Computed properties of FrCs3Br4 (Cmmm)

FrCs3Br4 was modelled from FrRb3Br4 (Cmmm; itself a constructed crystal) by replacing Rb by Cs.

Structure relaxed by HSE06 in our DFT code. Relaxed separately: r2SCAN (our DFT code), r2SCAN+D3(BJ)+SOC (our DFT code) and PBEsol+D4+SOC (our DFT code).

Computing times, on virtual CPUs of a shared Intel Xeon server
Method | k-points | One run
HSE06 (our DFT code) | 3×3×5 | 1.7 min on 2 CPUs
r2SCAN (our DFT code) | 3×3×5 | 89 s on 1 CPU
PBEsol+D4+SOC (our DFT code) | 3×3×5 | 73 s on 2 CPUs
r2SCAN+D3(BJ)+SOC (our DFT code) | 3×3×5 | 85 s on 2 CPUs
TM (VASP) | 3×3×5 | not given
B1WC (VASP) | 2×2×3 | not given
One run is the wall time to compute the 8-atom cell from scratch, at fixed geometry with those k-points, plus any analysis of its bands, orbitals and charges, which differs between methods. Semilocal runs correct the energies, forces and stresses of B1WC (VASP) for a coarse k-mesh, and a single run's time leaves them out.

The formation energy's elemental references include the Br2 molecule.

The crystal is orthorhombic (Cmmm). Its primitive cell in POSCAR format:
FrCs3Br4
1.0
5.2264 -7.3898 0
5.2264 7.3898 0
0 0 5.2246
Br Cs Fr
4 3 1
Direct
0.2537 0.2537 0.5
0.7463 0.7463 0.5
0.7482 0.2518 0
0.2518 0.7482 0
0.5 0.5 0
0 0.5 0.5
0.5 0 0.5
0 0 0

Fr has 6 Br at 3.72 Å; Cs has 6 Br at 3.67 to 3.70 Å.

Property | Method and value
Band gap (eV) | HSE06 gives 5.29, r2SCAN gives 4.76, r2SCAN+D3(BJ)+SOC gives 4.60, PBEsol+D4+SOC gives 3.98
Formation energy (eV/atom) | HSE06 gives −1.949, r2SCAN gives −2.097, r2SCAN+D3(BJ)+SOC gives −2.156
Volume per atom (Å³) | HSE06 gives 50.45, r2SCAN gives 49.76, r2SCAN+D3(BJ)+SOC gives 48.51, PBEsol+D4+SOC gives 45.92
Harmonic-mean electron mass (m_e) | r2SCAN gives 0.377, r2SCAN+D3(BJ)+SOC gives 0.371
Highest TO phonon at Γ (cm⁻¹) | HSE06 gives 82, r2SCAN gives 84, PBEsol+D4+SOC gives 87

At 0 K, HSE06 finds no imaginary vibration at the zone centre, though PBEsol in our DFT code finds a vibration that is very soft or unstable.